Relaxed structures: amorphous Zr39Ni38P23

A learned potential made each cell by melting and quenching, and DFT then relaxed it at 0 K.

A cell of the glass, with its volume free (Ni37P22Zr38), relaxed in r2SCAN:
97
Lattice="11.5063 0 0 0 11.5063 0 0 0 11.5063" pbc="T T T"
Zr 0.642 2.558 0.097
Zr 8.752 3.384 0.217
Ni 10.819 4.981 0.329
Zr 4.102 0.631 0.374
Zr 5.467 3.509 0.449
Ni 1.678 6.373 0.438
Ni 5.622 9.029 0.778
Ni 9.136 10.618 0.779
Zr 8.307 7.902 0.873
P 9.794 1.204 1.028
P 10.715 8.959 1.273
Zr 2.182 8.716 1.395
Zr 0.365 11.235 1.363
P 3.162 3.079 1.579
Ni 1.234 4.324 1.84
Ni 8.669 5.345 1.785
P 7.191 10.041 1.782
Zr 7.218 1.047 1.887
Zr 11.065 6.517 2.303
Ni 10.569 3.853 2.446
Ni 4.384 8 2.396
P 7.279 3.638 2.495
Zr 6.152 6.089 2.459
Zr 2.916 5.858 2.797
Zr 1.713 1.825 3.25
P 8.532 7.072 3.423
Ni 0.263 9.033 3.417
P 1.862 10.613 3.403
Ni 6.75 8.475 3.482
Zr 9.261 9.725 3.522
Zr 9.935 1.735 3.608
Zr 4.921 3.24 3.647
Zr 5.147 10.471 3.686
Ni 2.738 8.758 4.165
P 3.894 1.124 4.423
Ni 7.407 2.511 4.399
P 1.033 7.219 4.392
P 7.542 0.374 4.531
P 4.697 7.81 4.494
Ni 0.027 11.26 4.5
Zr 8.744 4.786 4.552
Zr 0.379 4.376 4.729
Ni 4.736 5.59 4.782
Ni 10.454 7.004 4.902
P 2.93 4.448 5.185
Ni 8.452 8.1 5.477
P 0.283 1.736 5.566
Ni 9.31 11.061 5.624
Ni 2.553 2.437 5.874
Zr 2.371 11.28 5.972
P 6.704 3.758 6.114
Ni 4.391 9.254 6.181
Zr 6.319 6.855 6.296
Zr 5.603 1.35 6.4
Zr 2.649 6.78 6.358
Zr 7.009 10.163 6.474
Zr 11.373 9.081 6.601
Zr 9.088 2.158 6.669
Ni 11.088 0.154 6.993
Ni 8.046 5.197 7.216
Zr 10.51 5.455 7.181
Ni 1.692 4.548 7.259
Zr 4.401 4.232 7.399
P 2.477 9.151 7.403
P 3.361 1.676 7.835
Zr 8.601 8.084 8.024
Ni 9.087 10.726 8.002
Zr 0.64 2.262 8.166
Ni 4.179 7.654 8.25
P 6.068 8.61 8.394
Ni 7.045 0.707 8.481
Ni 1.351 10.749 8.486
Zr 4.249 10.703 8.625
Ni 6.295 6.108 8.764
Zr 7.147 3.472 8.926
P 11.013 7.412 8.851
P 9.903 3.499 9.051
Ni 3.041 5.793 9.165
Ni 2.781 3.387 9.333
Ni 4.934 1.923 9.43
Zr 0.716 5.088 9.723
Zr 1.921 8.175 9.72
Zr 9.417 0.955 9.844
Ni 2.584 1.068 9.8
Ni 4.899 4.594 9.879
Zr 9.043 5.911 10.023
Zr 10.536 9.657 10.116
P 0.488 0.377 10.154
Ni 6.931 7.743 10.313
Zr 6.989 10.292 10.309
P 6.696 1.457 10.718
Ni 2.044 10.545 10.938
P 4.019 9.546 10.956
Zr 4.458 6.846 11.197
Ni 11.109 7.367 11.212
Ni 6.872 5.512 11.346
Ni 2.96 4.497 11.429

A cell of the glass, with its volume free (Ni39P24Zr40), relaxed in r2SCAN:
103
Lattice="11.7091 0 0 0 11.7091 0 0 0 11.7091" pbc="T T T"
P 10.148 4.284 0.039
Ni 9.26 2.213 0.134
Ni 5.993 5.86 0.088
Ni 2.039 7.163 0.173
Ni 11.435 8.143 0.211
Zr 8.753 8.354 0.578
Zr 11.244 11.236 0.577
Ni 8.483 5.642 0.761
Zr 7.777 11.698 0.921
Zr 5.724 9.116 1.073
Ni 1.612 9.509 1.199
Zr 0.223 2.75 1.261
Zr 6.357 3.224 1.325
Ni 5.19 0.695 1.446
Zr 3.384 2.547 1.548
Ni 2.263 4.896 1.582
P 4.472 5.069 1.6
Zr 11.512 5.97 1.594
P 9.682 1.349 2.126
P 1.542 0.774 2.359
Zr 11.097 8.743 2.646
Zr 9.173 3.931 2.669
Zr 6.493 6.379 2.701
Zr 3.007 7.342 2.704
Zr 3.415 10.558 2.704
P 9.16 6.757 2.814
Ni 9.897 10.937 2.85
P 6.124 11.088 2.99
Ni 0.761 10.752 3.408
Ni 5.283 8.684 3.518
Ni 1.854 2.851 3.59
Zr 8.049 9.217 3.628
Ni 11.457 4.026 3.707
P 1.541 5.158 3.66
P 6.825 3.799 3.795
Zr 7.89 1.001 4.149
Zr 11.246 1.335 4.22
Zr 4.185 4.474 4.155
Zr 4.625 1.448 4.284
P 1.233 8.714 4.481
Zr 11.127 6.526 4.832
Ni 4.747 6.741 4.877
Ni 3.352 8.744 5.028
P 9.956 3.906 5.289
Zr 7.994 5.741 5.347
Ni 2.251 6.376 5.355
P 6.445 7.935 5.425
Zr 5.442 10.441 5.504
P 2.16 1.874 5.564
Zr 2.236 11.037 5.636
Ni 6.317 3.117 5.746
Zr 10.789 9.791 5.717
P 9.801 0.329 6.099
Ni 8.47 8.361 6.192
Zr 0.64 3.826 6.333
P 6.501 1.029 6.412
Ni 3.772 3.133 6.383
Ni 8.036 10.777 6.465
Ni 5.413 5.195 6.619
Ni 0.166 0.901 7.039
Ni 4.342 7.647 7.006
Ni 4.384 0.638 7.06
Zr 1.707 8.183 7.136
Zr 8.803 2.375 7.186
P 9.99 7.167 7.203
Ni 0.286 6.116 7.433
Ni 6.311 8.96 7.45
Ni 9.76 4.863 7.475
P 7.391 4.599 7.556
Zr 3.071 5.418 7.627
P 0.953 10.62 7.906
Zr 5.519 2.884 8.266
Ni 11.178 8.696 8.35
Zr 2.341 1.871 8.372
Zr 3.759 10.114 8.445
Zr 10.123 11.316 8.693
Zr 6.811 11.452 8.725
Ni 1.174 4.311 8.928
Zr 8.341 8.603 8.887
Zr 5.79 6.338 8.987
Ni 3.455 7.658 9.342
P 4.459 0.731 9.373
Ni 1.351 6.616 9.55
Zr 11.12 2.678 9.635
Ni 0.791 0.318 9.673
P 8.699 1.448 9.792
Zr 10.577 6.3 9.888
Ni 5.543 8.901 9.856
Zr 8.16 4.076 10.018
Zr 1.286 9.229 10.246
P 10.339 9.323 10.411
P 7.94 6.591 10.476
P 5.701 3.962 10.552
Ni 6.803 1.775 10.831
Ni 1.809 2.61 10.826
Zr 3.252 4.89 10.799
P 7.215 9.965 10.811
Ni 4.436 2.212 10.981
Ni 5.337 11.265 11.036
Ni 0.688 4.777 11.26
P 4.351 7.322 11.289
Ni 3.568 9.377 11.394
Zr 2.649 0.145 11.497

A cell of the glass, with its volume free (Ni37P22Zr38), relaxed in r2SCAN:
97
Lattice="11.4671 0 0 0 11.4671 0 0 0 11.4671" pbc="T T T"
Ni 2.578 5.193 0.069
Ni 11.348 3.956 0.242
P 2.569 7.456 0.201
Ni 10.019 1.631 0.495
Zr 8.586 3.671 0.516
Zr 5.066 6.335 0.691
Zr 0.176 6.368 0.706
P 7.581 9.904 0.725
Zr 8.4 7.21 1.13
Ni 4.172 1.22 1.216
Ni 7.991 0.546 1.278
Ni 6.326 2.225 1.328
Ni 4.235 3.743 1.312
Zr 3.54 9.658 1.326
Ni 5.993 8.713 1.479
P 10.722 8.635 1.578
Ni 0.442 2.138 1.686
Ni 0.231 10.775 1.681
Ni 6.563 4.637 1.962
Ni 2.747 6.72 2.24
Ni 10.516 4.056 2.521
Zr 2.002 4.252 2.654
Zr 2.291 0.816 2.844
Ni 10.036 1.094 2.771
P 8.604 5.025 2.809
Zr 5.818 11.24 2.874
Zr 9.261 10.25 3.001
P 4.569 5.376 3.117
Zr 8.01 2.396 3.303
Zr 1.208 8.778 3.287
P 7.245 8.42 3.491
Zr 5.03 2.842 3.627
Ni 0.259 5.748 3.754
Zr 9.78 7.205 3.822
Zr 4.601 7.957 3.854
P 3.497 10.257 3.924
Zr 0.061 2.417 4.31
Ni 11.454 11.262 4.292
Zr 6.847 5.782 4.552
Ni 2.151 6.723 4.628
Ni 7.34 10.433 4.682
P 2.743 2.858 4.918
Ni 3.875 0.771 5.023
P 10.823 9.257 5.164
Ni 6.334 1.097 5.303
Zr 9.701 4.295 5.538
Ni 1.156 4.483 5.68
Zr 3.699 5.237 5.705
Zr 8.961 1.029 5.761
P 7.123 3.18 5.811
Ni 1.73 1.282 5.981
Zr 1.866 10.135 6.013
Zr 5.064 10.309 6.194
P 8.955 6.461 6.336
P 5.242 7.243 6.305
Ni 4.778 2.858 6.414
Zr 0.247 7.03 6.372
Zr 7.494 8.511 6.366
P 11.31 0.45 6.474
Ni 3.093 7.918 6.673
Ni 11.257 2.615 6.96
Ni 7.54 10.95 7.086
Ni 3.595 0.726 7.4
Ni 8.788 2.891 7.699
Zr 6.859 5.264 7.67
Zr 2.274 3.123 7.936
Ni 0.248 4.85 7.908
Zr 10.28 9.852 7.868
Zr 6.209 1.538 8.133
P 4.443 4.46 8.152
Ni 9.08 7.548 8.169
Ni 5.188 8.128 8.237
P 1.363 8.866 8.253
P 8.778 0.607 8.596
P 6.204 10.127 8.616
Zr 1.176 0.279 8.77
Zr 2.688 6.567 9.008
Zr 3.603 10.034 8.955
Ni 0.051 7.226 9.057
P 3.799 1.313 9.538
P 7.75 3.587 9.509
Zr 9.691 5.425 9.49
Zr 10.669 2.468 9.555
Ni 5.169 6.109 9.599
P 1.008 4.624 9.949
Zr 7.112 8.134 10.014
P 9.856 8.133 10.173
Ni 7.858 1.544 10.449
Zr 5.284 3.436 10.502
Ni 4.4 8.292 10.621
Ni 7.233 5.488 10.728
Zr 0.885 9.277 10.885
Zr 9.575 10.839 10.88
Ni 2.775 11.405 11.062
Zr 5.783 11.41 11.069
P 0.519 0.568 11.344
Zr 2.246 2.583 11.317

A cell of the glass, with its volume free (Ni39P24Zr40), relaxed in r2SCAN:
103
Lattice="11.6838 0 0 0 11.6838 0 0 0 11.6838" pbc="T T T"
Zr 1.542 3.893 0.131
Zr 1.948 7.253 0.149
P 0.676 1.3 0.222
Zr 6.252 3.94 0.305
P 10.238 9.629 0.359
P 8.258 2.136 0.523
Ni 3.955 5.56 0.814
Zr 7.763 9.065 0.836
Zr 9.236 4.685 0.956
P 4.509 7.74 1.145
Zr 0.89 10.584 1.243
Ni 10.833 2.63 1.264
Ni 3.991 3.088 1.447
Zr 9.512 0.085 1.522
Ni 2.971 9.21 1.662
Zr 6.203 0.885 1.876
P 3.704 11.317 2.086
Zr 6.516 6.46 2.2
Ni 2.207 4.637 2.463
Zr 1.836 1.728 2.635
Zr 11.629 5.963 2.574
P 9.171 7.007 2.615
P 1.167 8.278 2.612
Ni 8.52 2.386 2.72
Ni 6.565 3.771 2.828
P 4.526 4.734 2.859
Zr 5.384 9.389 3.031
P 7.744 10.509 3.125
P 10.557 1.886 3.391
Zr 10.453 9.191 3.371
Zr 3.362 6.997 3.547
Ni 11.409 11.621 3.483
Ni 0.074 3.662 3.602
Ni 4.577 2.567 3.715
Ni 7.821 8.253 3.833
Zr 8.644 4.822 3.972
Zr 2.088 10.409 4.052
Ni 6.937 2.275 4.646
Ni 0.847 7.247 4.611
Zr 5.209 0.254 4.762
Zr 2.65 4.076 4.875
Ni 9.894 7.074 4.914
Zr 8.815 0.337 5.075
P 2.898 1.339 5.087
Ni 9.63 2.881 5.179
Zr 5.799 4.988 5.22
Ni 5.552 7.784 5.172
P 4.232 9.556 5.374
Ni 7.024 10.011 5.362
P 11.461 10.722 5.495
Zr 0.366 1.692 5.714
Zr 11.149 5.055 5.941
Ni 9.485 9.505 5.906
Ni 2.595 8.347 6.005
Ni 4.9 2.52 6.124
Ni 3.864 6.326 6.189
Ni 8.503 5.107 6.431
Zr 7.757 7.574 6.42
P 1.756 6.294 6.551
Zr 0.074 8.347 6.797
Ni 6.553 0.339 6.885
Zr 2.384 10.907 6.918
Ni 2.618 2.078 7.144
Zr 7.329 2.829 7.133
Ni 1.557 4.14 7.114
P 9.93 2.126 7.28
P 5.376 6.915 7.666
Zr 5.368 9.66 7.789
Ni 7.867 10.223 7.799
Ni 9.858 6.622 7.878
Zr 10.688 11.239 7.922
Zr 4.211 4.454 8.007
P 9.495 8.829 8.144
Ni 8.49 0.782 8.325
Ni 0.085 2.739 8.314
Ni 9.745 4.16 8.319
Zr 4.596 1.287 8.511
Zr 2.8 7.856 8.683
Zr 7.377 5.468 8.778
P 0.981 9.865 8.856
Zr 0.522 5.523 9.008
Ni 2.215 3.334 9.289
P 3.486 10.753 9.312
Zr 1.473 0.883 9.369
P 6.105 3.166 9.498
Ni 8.143 7.895 9.613
Zr 11.086 8.265 10.092
P 6.864 9.626 10.077
Ni 9.015 10.462 10.135
Zr 10.109 1.621 10.246
P 3.056 5.549 10.186
Ni 9.515 5.869 10.242
Ni 8.261 3.44 10.251
Zr 5.35 7.134 10.439
Zr 7.004 0.618 10.453
Ni 4.18 3.64 10.64
Ni 10.878 3.911 10.565
Ni 11.389 11.084 10.703
Ni 2.049 9.797 10.769
P 7.599 6.348 11.364
Zr 4.707 10.046 11.428
Zr 3.475 1.209 11.573
P 11.391 5.951 11.584

A cell of the glass, with its volume free (Ni37P22Zr38), relaxed in r2SCAN:
97
Lattice="11.5052 0 0 0 11.5052 0 0 0 11.5052" pbc="T T T"
Ni 5.138 1.591 0.137
Zr 9.528 11.273 0.31
Zr 2.413 1.132 0.369
Ni 2.03 7.896 0.464
Ni 9.891 8.71 0.587
P 3.432 6.096 0.673
P 11.441 7.233 0.684
P 7.709 6.03 0.853
Ni 5.575 6.327 0.915
Zr 7.311 8.567 0.913
Ni 10.92 5.163 1.004
Ni 4.962 10.826 0.972
Ni 1.302 3.516 1.054
Ni 8.664 4.109 1.133
Ni 11.421 1.364 1.432
Ni 2.625 10.148 1.601
P 9.122 1.991 1.653
Ni 6.377 2.62 1.854
Zr 4.032 3.825 1.959
Zr 7.044 0.174 2.151
Ni 4.249 1.131 2.356
Zr 0.27 9.311 2.36
Zr 1.534 5.89 2.527
P 9.154 9.652 2.506
P 5.561 9.435 2.564
Zr 9.483 6.86 2.668
P 1.294 0.076 2.818
Zr 10.721 3.642 3.037
P 2.528 8.332 2.98
Zr 6.847 4.742 3.079
Zr 4.694 7.06 3.359
Zr 10.056 0.428 3.592
Zr 2.088 2.308 3.624
Ni 8.158 2.543 3.561
Zr 3.756 10.487 4.084
Ni 3.688 4.64 4.324
P 11.2 6.042 4.421
Zr 5.402 1.963 4.462
Zr 7.52 9.376 4.53
P 7.218 6.774 4.555
Ni 10.421 9.282 4.637
Ni 7.732 0.463 4.763
Ni 0.035 2.208 5.219
Zr 1.364 7.986 5.335
Zr 9.096 5.058 5.507
Zr 0.722 11.185 5.534
Ni 9.289 2.232 5.702
P 7.358 3.18 5.679
Zr 1.268 4.489 5.714
P 5.916 11.023 5.671
P 3.322 6.326 5.868
Ni 3.633 2.918 5.984
Zr 5.651 5.122 6.117
Ni 9.693 11.14 6.225
Zr 4.942 8.511 6.458
P 1.836 1.926 6.594
Ni 7.461 7.408 6.604
P 2.699 9.936 6.613
Ni 11.015 6.435 6.687
Ni 5.75 2.768 7.205
Zr 7.59 0.883 7.282
Zr 9.616 8.705 7.419
Zr 4.373 0.485 7.462
Ni 7.017 9.738 7.621
Ni 1.803 6.057 7.697
Zr 10.9 2.226 7.791
P 8.929 6.154 7.813
Ni 4.219 6.338 7.902
P 11.054 10.914 8.016
Zr 3.143 3.796 8.315
Zr 8.137 3.78 8.445
Ni 11.195 4.704 8.552
P 0.232 7.279 8.592
Zr 1.832 0.208 8.785
Ni 5.662 4.63 8.758
Zr 2.783 8.416 8.787
P 5.183 9.497 8.925
Ni 9.05 10.836 8.957
Zr 6.604 7.237 9.175
Ni 6.214 2.02 9.389
P 8.86 1.445 9.629
Ni 3.855 1.902 9.724
Ni 1.35 2.701 9.935
Ni 11.191 0.714 10.034
Zr 11.438 9.294 10.111
Ni 4.039 11.007 10.12
Ni 4.251 6.01 10.168
P 8.67 9.043 10.197
Zr 6.7 11.133 10.311
Zr 9.539 6.394 10.411
Zr 1.274 5.599 10.484
P 2.255 9.989 10.942
Zr 10.549 3.125 11.001
Ni 3.279 3.859 11.033
Zr 6.148 4.128 11.121
Ni 7.749 1.987 11.414
Zr 4.507 8.577 11.438

A cell of the glass, with its volume free (Ni39P24Zr40), relaxed in r2SCAN:
103
Lattice="11.723 0 0 0 11.723 0 0 0 11.723" pbc="T T T"
Zr 9.441 5.402 0.344
Ni 9.229 10.85 0.303
Zr 3.592 7.177 0.431
Ni 10.01 8.286 0.454
Ni 7.486 3.138 0.637
Zr 6.346 5.67 0.611
Ni 6.089 8.405 0.611
Ni 10.967 1.025 0.841
Zr 0.198 10.131 0.848
Zr 3.03 11.605 0.755
Ni 1.514 1.699 1.016
Ni 1.04 5.411 1.238
P 8.074 7.633 1.208
P 11.335 7.018 1.639
Ni 5.025 10.364 1.613
Zr 3.188 3.778 1.712
Zr 5.8 1.209 1.754
Ni 2.659 9.253 1.785
Zr 7.577 10.032 2.263
Zr 9.124 1.862 2.362
P 8.123 4.331 2.429
Ni 0.379 3.083 2.502
P 4.493 5.905 2.45
P 9.951 11.035 2.452
Ni 5.941 4.015 2.77
Ni 2.675 1.626 3.076
Zr 10.633 4.994 3.15
Zr 5.044 8.371 3.235
Zr 2.014 6.913 3.31
Zr 0.295 0.577 3.418
P 1.064 9.511 3.37
Zr 7.55 6.637 3.686
Zr 10.379 8.439 3.75
Zr 3.296 10.887 3.843
P 7.205 1.095 4.08
Ni 5.86 11.088 4.137
P 10.696 2.624 4.416
Zr 4.662 2.143 4.565
Ni 7.408 9.093 4.639
Zr 1.507 3.715 4.82
Zr 4.699 5.226 4.835
Zr 7.984 3.496 4.989
P 0.214 6.169 5.119
Ni 9.536 6.09 5.167
Ni 11.553 10.548 5.168
P 2.175 1.23 5.255
Zr 8.985 11.061 5.32
P 3.729 7.656 5.39
Ni 5.848 7.365 5.792
Zr 1.432 8.646 5.906
Ni 4.205 0.053 6.108
Ni 10.868 4.063 6.12
Ni 2.283 6.095 6.298
Ni 7.034 5.51 6.385
Ni 1.815 11.168 6.44
Zr 5.583 9.755 6.457
Ni 5.4 3.406 6.633
P 10.663 9.187 6.61
Zr 11.48 1.27 6.651
P 3.284 4.114 6.689
Zr 6.569 1.148 6.839
Zr 8.319 8.04 6.787
P 9.027 4.975 6.981
Zr 11.093 6.681 7.49
Zr 3.042 1.71 7.672
Ni 3.741 8.06 7.655
P 8.938 0.532 7.832
P 3.339 10.404 7.772
Ni 7.387 3.544 7.886
Zr 5.056 5.491 8.211
P 1.742 7.315 8.281
Ni 6.294 7.898 8.275
Ni 9.71 10.172 8.299
Ni 7.26 10.591 8.362
Zr 1.364 4.502 8.537
Ni 5.037 0.064 8.57
Zr 9.816 3.226 8.741
Zr 0.798 9.857 8.775
P 0.659 1.971 9.043
Ni 5.276 2.619 9.046
Zr 8.047 5.974 9.183
Ni 3.205 6.545 9.639
Ni 9.963 7.599 9.658
P 10.746 5.418 9.782
Ni 2.896 11.21 9.804
Zr 10.351 0.394 10.037
Zr 4.84 9.516 10.032
Zr 7.31 1.301 10.112
Ni 6.795 4.129 10.178
Ni 5.613 6.944 10.336
Zr 7.842 8.931 10.406
P 10.455 9.577 10.429
Zr 2.94 2.338 10.532
Ni 0.978 0.525 10.75
Ni 4.382 4.683 10.703
Zr 0.62 7.236 10.828
Ni 4.891 0.643 10.903
P 2.241 5.001 11.077
P 2.319 9.318 11.137
P 9.377 2.47 11.408
Zr 0.117 3.386 11.424
P 5.408 2.903 11.515
Ni 6.695 10.878 11.612
